Relaxed structures: amorphous Ca64Ti26La10

A learned potential made each cell by melting and quenching, and DFT then relaxed it at 0 K.

A cell of the glass, with its volume free (64 Ca, 10 La and 26 Ti atoms), relaxed in r2SCAN:
100
Lattice="15.3552 0 0 0 15.3552 0 0 0 15.3552" pbc="T T T"
Ca 11.986 7.989 0.005
Ca 8.841 12.163 0.332
Ti 5.524 10.318 0.805
Ca 0.364 13.172 1.455
Ti 2.862 9.217 1.629
La 15.121 9.56 1.691
Ca 7.698 0.085 1.818
Ti 3.461 11.973 1.794
Ca 11.75 2.524 2.069
Ca 11.619 14.014 2.132
Ca 0.334 1.713 2.22
Ti 6.025 7.982 2.22
Ca 3.749 3.482 2.316
La 3.705 15.115 2.281
La 0.442 5.688 2.539
Ti 3.652 6.743 2.522
Ti 6.014 12.551 2.708
Ca 11.141 10.273 2.848
Ca 8.117 3.455 2.898
Ti 7.405 10.219 2.947
Ca 9.209 7.086 3.043
La 12.806 6.148 3.231
Ti 4.65 10.206 3.43
Ti 1.861 10.967 3.895
Ti 8.66 12.909 3.909
Ti 1.532 8.228 4.03
Ti 13.702 8.537 4.307
La 13.98 11.787 4.413
Ti 4.003 12.719 4.409
Ti 9.773 0.038 4.486
Ti 2.403 5.828 4.908
Ti 4.101 7.962 4.932
Ti 6.535 8.639 4.888
Ca 5.61 5.27 4.958
Ca 1.273 14.25 4.958
Ca 13.221 0.312 5.051
La 6.189 14.855 5.09
Ti 6.489 11.59 5.182
Ca 15.035 3.542 5.482
Ti 10.912 13.176 5.51
Ca 11.264 3.394 5.662
Ca 3.519 2.191 5.814
Ti 15.283 6.785 5.752
Ca 9.192 10.181 5.913
Ti 0.061 9.498 5.993
Ti 8.549 13.973 6.418
Ca 8.124 2.142 6.523
Ca 8.553 6.252 6.458
La 3.604 10.667 6.615
Ti 2.118 7.994 6.725
Ca 12.118 6.91 6.787
Ti 10.752 0.113 6.936
Ca 12.491 10.391 7.054
Ca 3.665 14.196 7.596
Ca 0.639 1.151 8.043
La 5.497 7.977 7.967
Ca 2.26 5.086 8.21
Ca 0.712 11.815 8.21
Ti 12.571 1.829 8.273
Ca 13.25 13.976 8.371
Ca 6.499 11.684 8.708
La 13.654 4.11 8.81
Ca 6.007 4.229 8.798
Ca 14.948 7.912 8.922
Ca 9.995 12.642 8.956
Ca 6.566 0.218 9.079
Ca 9.995 4.377 9.16
Ca 9.46 8.699 9.207
Ca 9.942 0.883 9.857
Ca 2.689 9.354 10.361
Ca 12.926 10.584 10.583
Ca 3.469 1.986 10.846
Ca 3.836 13.218 11.126
Ca 14.997 1.24 11.36
Ca 0.425 5.155 11.603
Ca 11.979 6.794 11.561
Ca 7.933 6.623 11.792
Ca 7.618 2.908 11.962
Ca 4.205 5.991 11.956
Ca 0.148 12.731 12.013
Ca 11.859 14.065 12.003
Ca 11.904 2.977 12.065
Ca 7.854 13.813 12.102
Ca 5.983 9.952 12.39
Ca 9.895 10.381 12.499
Ca 14.994 8.781 13
Ca 2.151 14.941 14.18
La 2.617 10.721 14.31
Ca 9.812 0.837 14.407
Ca 2.054 3.192 14.358
Ca 5.522 1.497 14.47
Ca 13.735 0.494 14.707
Ca 12.86 11.681 14.693
Ca 5.422 13.196 14.691
Ca 13.844 4.622 14.857
Ca 9.849 4.813 14.881
Ca 1.914 6.777 14.915
Ca 8.116 8.477 15.165
Ca 6.027 5.203 15.329
Ti 4.656 8.056 15.255

A cell of the glass, with its volume free (64 Ca, 10 La and 26 Ti atoms), relaxed in r2SCAN:
100
Lattice="15.3262 0 0 0 15.3262 0 0 0 15.3262" pbc="T T T"
Ti 5.49 9.278 0.351
Ca 11.437 11.531 0.432
Ca 0.193 4.282 0.815
Ca 7.471 11.779 0.799
Ca 12.919 0.846 0.934
La 6.386 2.33 0.863
Ca 9.179 8.36 1.025
Ti 3.091 5.62 1.122
Ca 9.969 2.994 1.423
La 0.36 10.874 1.49
Ti 3.722 8.088 1.618
Ca 6.303 5.846 1.852
Ca 1.506 14.312 1.973
Ca 4.046 11.317 2.649
Ca 3.376 2.912 2.796
Ca 0.899 7.431 3.093
Ca 9.347 14.624 3.057
Ca 5.735 15.076 3.313
Ca 13.2 13.169 3.395
Ca 12.732 8.613 3.607
Ca 13.002 4.579 3.719
Ca 6.746 8.96 3.846
Ca 9.638 6.129 3.871
Ca 10.018 10.986 3.894
Ca 15.294 1.476 4.011
Ca 7.97 2.775 4.351
Ca 4.124 6.494 4.79
Ca 0.925 11.103 5.008
Ca 11.371 1.372 5.14
Ca 6.966 12.42 5.386
Ca 2.987 14.115 5.492
Ca 1.079 4.61 5.559
Ca 4.941 2.355 5.904
Ti 7.555 0.175 6.434
Ca 9.715 8.579 6.682
La 14.417 14.421 6.703
Ca 4.317 10.311 6.804
Ca 13.123 10.749 6.801
Ca 10.304 13.621 6.873
Ca 7.038 5.383 7.068
Ca 10.601 4.481 7.241
Ca 13.341 6.81 7.187
La 13.991 2.687 7.297
Ti 8.503 1.756 7.407
Ca 1.367 8.13 7.38
Ca 2.019 1.415 7.866
Ca 3.38 5.03 8.398
Ca 5.225 13.668 8.512
Ca 1.541 12.18 8.842
Ca 7.92 10.995 9.057
Ca 5.587 1.838 9.223
Ca 5.141 7.965 9.347
Ca 11.564 1.414 9.392
La 15.271 4.54 9.622
Ca 12.616 12.838 9.835
La 11.89 9.34 9.977
Ca 8.796 7.202 10.072
Ca 8.576 14.891 10.089
Ca 15.011 0.312 10.292
Ca 8.472 3.652 10.251
Ti 0.056 7.373 10.272
Ti 2.289 9.256 10.39
Ti 14.91 10.071 10.71
Ti 4.643 10.759 10.834
Ca 12.044 5.385 10.89
Ti 2.404 6.464 11.405
Ca 2.475 2.937 11.519
Ca 3.11 14.528 11.617
La 5.231 5.303 11.799
Ti 13.629 8.058 12.124
Ti 2.493 11.376 12.085
Ti 15.141 12.525 12.188
La 6.183 13.004 12.232
Ca 9.743 11.707 12.364
Ti 0.951 8.327 12.518
Ti 15.269 5.868 12.634
Ti 3.725 8.846 12.671
Ca 6.186 1.637 12.765
Ca 6.993 9.011 12.752
Ti 13.209 10.761 12.774
Ca 14.189 2.754 12.897
Ca 10.447 2.271 13.043
La 12.357 14.306 13.042
Ca 10.642 8.218 13.123
Ti 4.756 11.14 13.672
Ti 2.482 5.17 13.821
Ti 0.457 10.478 13.767
La 0.238 14.99 13.879
Ca 8.101 5.214 14.007
Ti 1.812 12.564 14.41
Ti 4.45 6.917 14.583
Ca 8.776 14.89 14.738
Ti 4.817 4.188 14.779
Ti 14.341 12.555 14.772
Ca 2.739 1.844 14.859
Ca 12.101 5.298 14.892
Ti 1.689 7.48 15.046
Ti 2.898 9.995 15.149
Ca 13.779 8.369 15.264
Ca 4.647 14.099 15.267

A cell of the glass, with its volume free (64 Ca, 10 La and 26 Ti atoms), relaxed in r2SCAN:
100
Lattice="15.3777 0 0 0 15.3777 0 0 0 15.3777" pbc="T T T"
Ca 13.944 6.354 0.287
Ti 11.923 0.593 0.449
Ca 3.929 7.742 0.42
Ti 5.349 15.065 0.645
Ti 7.85 2.709 0.702
Ca 0.687 9.461 0.889
Ca 2.872 12.549 0.947
Ca 6.09 10.964 1.016
Ti 5.11 2.495 1.131
Ti 7.974 13.797 1.136
La 2.342 0.948 1.327
Ti 10.567 3.318 1.276
Ca 10.525 7.372 1.474
Ti 10.896 13.528 1.478
Ti 9.703 0.474 1.659
Ca 12.633 10.544 1.799
Ca 14.453 2.993 2.022
Ti 5.119 5.277 1.987
Ti 8.197 4.932 2.088
Ca 14.502 14.089 2.224
Ti 7.088 0.668 2.577
Ca 1.581 6.085 2.913
Ti 5.916 13.661 2.901
Ti 3.466 3.531 3.114
Ca 9.028 11.023 3.091
Ca 6.954 7.801 3.198
Ti 4.525 0.857 3.255
Ti 9.047 2.708 3.332
Ti 6.277 3.254 3.503
Ca 3.724 9.574 3.652
Ti 8.588 14.278 3.883
Ca 11.478 4.926 4.001
Ca 13.847 7.776 4.106
Ca 11.825 0.987 4.158
Ca 0.265 11.034 4.247
Ca 2.984 13.532 4.28
Ti 4.501 5.714 4.489
Ca 11.826 12.72 4.847
Ca 1.413 1.394 4.962
Ti 6.213 14.977 5.039
Ti 8.084 1.485 5.141
Ca 6.336 11.825 5.444
Ca 10.207 8.271 5.527
Ca 7.843 5.055 5.554
Ca 14.908 4.371 5.74
Ti 2.872 4.466 5.736
La 5.143 2.27 6.185
La 1.957 7.527 6.254
Ca 6.274 8.615 6.929
Ca 10.494 2.995 7.059
Ca 13.454 10.201 7.131
Ca 15.231 13.859 7.061
Ca 2.658 10.967 7.161
Ca 3.871 14.523 7.491
Ca 9.493 11.283 7.615
Ca 7.933 14.88 7.733
Ca 12.646 6.351 7.845
Ca 4.794 5.567 8.068
Ca 11.615 14.834 8.228
Ca 2.525 2.459 8.676
Ca 13.995 2.595 8.984
Ca 7.131 2.947 9.115
Ca 8.745 6.488 9.084
Ca 1.154 5.731 9.211
Ca 6.111 12.051 9.394
Ca 3.817 8.766 9.839
Ca 11.382 9.158 10.103
Ca 0.167 9.343 10.079
Ca 13.533 12.423 10.423
La 2.717 12.535 10.431
La 4.978 0.238 10.668
Ca 10.819 3.682 10.664
Ca 0.535 15.266 10.66
Ca 9.836 12.527 11.274
Ca 7.433 9.255 11.404
Ca 8.59 0.528 11.462
Ca 13.643 6.006 11.502
Ca 12.166 0.455 11.959
Ca 4.798 5.935 12.118
Ca 1.033 3.337 12.182
La 7.942 3.994 12.615
Ca 10.373 6.969 12.897
Ca 1.346 7.381 13.051
Ca 3.981 10.304 13.184
Ca 0.553 12.007 13.329
Ca 6.476 13.083 13.279
La 5.251 2.33 13.378
Ca 13.182 9.443 13.453
Ca 3.059 14.836 13.464
La 12.372 3.476 14.021
Ca 15.011 0.613 14.33
La 12.621 13.205 14.315
Ti 9.882 1.884 14.369
Ti 7.574 0.391 14.644
Ti 9.839 14.486 14.565
Ca 9.625 10.892 14.684
Ca 7.355 7.71 14.888
Ti 9.288 4.793 15.021
Ti 6.284 4.802 15.175
La 2.738 4.213 15.253

A cell of the glass, with its volume free (64 Ca, 10 La and 26 Ti atoms), relaxed in r2SCAN:
100
Lattice="15.2872 0 0 0 15.2872 0 0 0 15.2872" pbc="T T T"
Ca 8.901 1.3 0.46
Ca 5.509 3.492 0.634
Ca 2.855 6.124 0.64
Ca 11.93 10.317 0.551
Ca 12.718 3.872 0.722
Ca 6.46 7.129 0.906
Ca 2.55 9.772 0.89
Ca 5.161 14.938 1.136
Ca 1.789 13.403 1.899
Ca 5.966 10.593 1.99
Ca 12.979 13.468 2.038
Ca 9.171 12.888 2.06
Ca 9.372 8.824 2.317
Ca 9.052 4.874 2.476
Ti 15.142 10.394 2.669
La 0.339 4.44 2.866
Ca 13.058 7.574 2.952
Ca 11.252 1.328 3.219
La 14.938 1.228 3.25
Ca 3.331 2.28 3.3
Ti 1.098 7.922 3.427
Ti 5.46 5.432 3.732
Ca 6.924 2.125 3.918
Ti 4.057 7.929 3.855
Ti 2.732 5.51 4.079
Ti 2.366 10.261 4.099
Ti 6.86 7.706 4.284
Ca 4.853 13.147 4.335
Ca 12.024 10.831 4.551
Ca 12.686 4.508 4.775
Ca 15.199 12.965 4.897
Ti 15.244 9.722 5.163
Ti 5.292 9.753 5.21
Ca 8.453 10.778 5.244
Ca 8.48 14.462 5.275
Ca 9.891 7.038 5.445
Ti 7.277 5.043 5.519
Ti 0.484 6.047 5.57
Ti 1.818 3.628 5.8
Ca 2.502 0.148 5.894
Ti 2.108 8.278 5.932
Ti 4.711 3.894 5.952
La 14.668 2.118 6.107
Ca 9.824 2.987 6.204
Ti 5.32 6.745 6.221
Ca 12.092 14.649 6.2
La 13.513 7.781 6.412
Ti 2.872 5.81 6.828
Ti 7.037 8.738 7.079
Ca 2.267 11.525 7.143
Ca 5.722 0.766 7.261
La 5.854 11.842 7.545
Ti 4.311 8.85 7.592
Ti 7.252 3.641 7.946
Ca 13.359 11.321 8.009
Ti 7.909 6.2 8.121
Ti 5.092 5.055 8.411
Ca 10.326 9.048 8.358
Ca 9.73 12.562 8.433
Ca 15.272 14.632 8.428
Ca 11.333 5.371 8.512
Ca 9.013 0.785 8.707
Ca 15.221 4.782 8.683
Ca 0.54 8.771 8.71
Ca 3.036 2.654 8.845
Ca 12.403 1.991 9.12
Ti 6.044 7.615 9.325
La 2.979 6.844 9.834
Ca 3.379 14.178 9.882
Ti 8.929 3.745 10.049
Ti 6.503 2.519 10.182
La 3.81 10.13 10.266
La 7.461 10.368 10.341
Ti 6.772 5.155 10.358
Ca 6.8 13.893 10.592
Ca 12.461 13.99 10.867
Ca 0.451 11.84 10.976
Ca 13.443 7.231 11.123
Ca 9.205 7.078 11.185
Ca 0.354 1.569 11.36
Ca 11.885 10.3 11.804
Ti 9.559 12.477 11.759
Ca 9.435 0.822 12.11
Ca 11.849 3.801 12.238
Ca 3.977 4.318 12.245
La 1.795 8.609 12.546
Ca 5.508 7.736 12.711
Ca 5.261 1.041 12.909
Ca 0.254 4.886 13.028
Ca 7.917 4.178 13.232
Ca 4.513 11.501 13.473
Ca 2.132 14.242 13.455
La 10.87 13.218 13.939
Ca 8.52 10.021 14.003
Ca 7.413 13.43 14.083
Ca 13.654 0.534 14.456
Ca 14.871 11.722 14.484
Ca 10.842 6.851 14.566
Ca 14.637 7.81 15.146
Ca 1.821 2.172 15.212

A cell of the glass, with its volume free (64 Ca, 10 La and 26 Ti atoms), relaxed in r2SCAN:
100
Lattice="15.3235 0 0 0 15.3235 0 0 0 15.3235" pbc="T T T"
Ca 9.027 9.692 0.031
Ti 14.275 13.216 0.257
Ca 4.042 14.071 0.331
Ca 12.368 4.157 0.747
La 12.184 0.594 0.786
Ca 11.308 12.338 0.759
Ca 6.519 4.653 1.527
Ca 0.329 7.498 1.455
Ca 9.817 6.572 1.669
Ca 0.868 15.104 1.838
Ca 3.905 10.013 1.851
La 12.605 9.347 2.009
Ca 7.042 12.108 2.088
Ca 6.774 0.683 2.372
Ca 3.551 2.387 2.438
Ca 0.29 3.715 2.486
Ca 0.547 11.052 2.775
Ca 7.081 8.24 3.116
Ca 9.691 3.243 3.318
Ca 9.878 14.663 3.355
Ca 3.671 6.55 3.517
Ca 13.231 13.039 3.621
Ca 3.698 13.206 3.808
La 13.127 1.381 4.003
Ca 12.722 5.937 3.96
Ca 9.893 10.679 4.15
Ca 6.712 4.947 5.366
Ca 0.426 6.56 5.407
Ca 1.278 0.52 5.476
Ca 5.14 1.022 5.675
Ca 7.299 13.221 5.66
Ca 2.039 9.877 5.944
Ca 9.916 7.112 5.996
Ca 13.128 9.522 6.052
Ca 5.782 9.775 6.082
Ca 2.758 3.713 6.162
Ca 8.799 1.486 6.394
Ti 14.565 3.407 6.413
La 11.68 3.501 6.393
Ca 15.007 12.916 6.829
Ca 11.254 13.768 6.771
Ti 13.718 0.954 7.242
Ca 3.828 13.107 7.302
Ti 13.185 5.682 7.547
Ca 3.579 6.844 7.907
Ca 9.213 10.708 7.926
Ti 0.381 4.79 8.274
Ti 0.754 2.016 8.408
Ca 6.115 3.328 8.65
La 15.125 7.682 8.745
Ti 1.483 14.658 8.738
Ca 7.251 7.307 8.799
Ti 3.774 0.772 8.87
Ca 6.956 14.954 8.858
Ti 13.645 2.999 9.017
Ca 9.933 4.618 9.329
Ca 11.132 0.787 9.513
Ca 11.422 8.336 9.627
Ca 5.94 11.519 9.638
Ti 2.971 3.275 9.703
La 1.703 11.036 9.718
Ti 14.403 0.203 9.771
Ca 13.119 12.03 9.765
Ti 3.264 13.853 10.515
Ti 0.568 3.622 10.708
Ti 1.775 0.99 10.85
Ca 13.286 5.624 10.982
Ca 9.381 12.965 11.038
Ti 0.592 13.674 11.117
Ca 4.49 8.804 11.195
Ti 4.506 1.76 11.28
Ca 2.019 6.325 11.351
Ca 8.191 1.938 11.621
Ca 8.323 9.312 11.733
Ca 5.66 5.041 11.882
Ca 14.845 9.155 11.992
La 5.896 14.495 12.119
Ti 14.974 1.6 12.379
Ti 2.732 3.331 12.362
Ca 11.968 2.77 12.64
Ti 2.361 12.377 12.694
La 12.762 14.459 12.901
Ti 3.129 15.158 12.906
Ca 9.348 5.837 13.11
Ca 11.787 10.733 13.051
Ti 14.974 12.084 13.191
Ca 5.545 11.343 13.777
La 15.283 4.424 13.885
Ti 0.574 14.582 13.877
Ca 2.198 9.217 14.12
Ti 1.731 1.772 14.308
La 5.184 2.018 14.285
Ca 12.579 7.447 14.305
Ca 8.647 14.255 14.57
Ca 5.986 7.685 14.718
Ti 14.528 1.488 14.964
Ca 9.012 2.555 15.12
Ca 3.177 5.269 15.14
Ti 1.351 12.166 15.211
Ti 14.338 10.471 15.305

A cell of the glass, with its volume free (64 Ca, 10 La and 26 Ti atoms), relaxed in r2SCAN:
100
Lattice="15.2967 0 0 0 15.2967 0 0 0 15.2967" pbc="T T T"
Ca 15.211 1.055 0.212
Ca 5.364 0.888 0.471
Ca 12.534 13.665 0.829
Ca 11.419 3.587 0.851
Ca 4.812 7.074 1.121
Ca 5.914 12.206 1.375
Ca 2.912 3.904 1.512
Ca 0.482 8.121 1.662
Ca 7.123 3.912 2.043
Ca 14.576 4.555 2.238
Ca 7.988 9.086 2.2
Ca 12.35 9.861 2.535
Ca 0.378 12.316 2.485
Ca 9.83 1.215 3.073
Ca 9.703 12.634 3.055
La 2.457 0.555 3.171
Ca 10.097 6.144 3.341
Ca 3.608 9.778 3.346
Ca 13.943 0.508 3.623
La 6.664 14.884 3.967
Ca 6.134 6.779 4.514
Ca 2.183 6.553 4.602
La 3.662 13.102 4.623
La 4.628 2.868 4.837
Ca 13.446 7.085 4.865
Ca 1.019 3.13 5.008
Ca 6.804 11.087 4.981
Ca 0.3 9.993 5.239
Ca 12.158 3.478 5.42
La 12.746 12.295 5.599
Ti 0.688 13.801 5.634
Ca 10.208 9.328 5.762
Ca 8.169 3.608 5.911
Ti 2.698 0.435 6.151
Ti 9.346 13.04 6.198
La 11.432 15.115 6.15
Ti 8.325 0.407 6.453
Ti 5.38 0.206 6.677
Ca 4.393 9.45 6.949
Ti 2.048 11.813 6.901
Ti 7.059 13.488 7.188
Ca 14.959 1.011 7.387
Ca 15.013 5.191 7.55
Ca 4.075 5.375 7.599
Ca 7.476 6.928 7.796
Ti 4.434 13.009 7.812
Ti 2.803 2.508 7.912
Ti 5.523 2.594 7.865
Ti 14.915 12.503 8.027
Ti 1.908 14.212 8.128
Ca 13.721 9.369 8.287
Ca 11.213 6.251 8.414
Ca 7.876 10.691 8.429
Ca 1.644 8.104 8.461
Ti 9.192 14.25 8.57
Ca 10.244 2.259 8.672
Ti 7.064 0.669 8.827
Ca 11.21 11.771 8.918
Ti 4.176 0.333 9.158
Ti 1.551 11.312 9.43
La 12.979 14.656 9.642
Ti 6.236 13.606 9.812
Ti 1.664 1.361 10.12
Ca 13.629 3.046 10.128
Ti 4.116 2.949 10.204
Ti 3.47 13.186 10.249
Ca 7.424 3.972 10.311
Ca 4.823 10.39 10.347
Ti 0.451 13.877 10.439
La 1.669 4.465 10.549
Ti 14.55 11.537 10.84
Ca 4.624 6.777 10.877
Ca 14.275 6.871 11.125
Ca 8.436 7.808 11.222
Ca 9.289 0.139 11.421
Ca 11.728 9.272 11.685
La 5.757 0.766 11.83
La 1.629 9.327 11.831
Ca 8.439 11.903 11.769
Ti 15.152 0.823 12.032
Ca 10.907 4.854 12.114
Ti 1.76 12.145 12.112
Ti 2.319 14.862 12.082
Ca 11.97 12.934 12.551
Ca 5.09 12.851 13.079
Ti 15.189 13.714 13.081
Ca 2.599 2.377 13.338
Ca 12.141 1.156 13.396
Ca 14.46 4.108 13.642
Ca 5.475 4.586 13.597
Ca 6.239 9.242 13.805
Ca 2.016 6.449 13.943
Ca 8.528 2.604 14.101
Ca 14.422 10.618 14.277
Ca 10.065 10.478 14.845
Ca 8.734 6.461 14.869
Ca 12.544 7.154 15.037
Ca 2.88 10.272 15.023
Ca 8.74 14.264 14.995
Ca 2.462 13.918 15.24
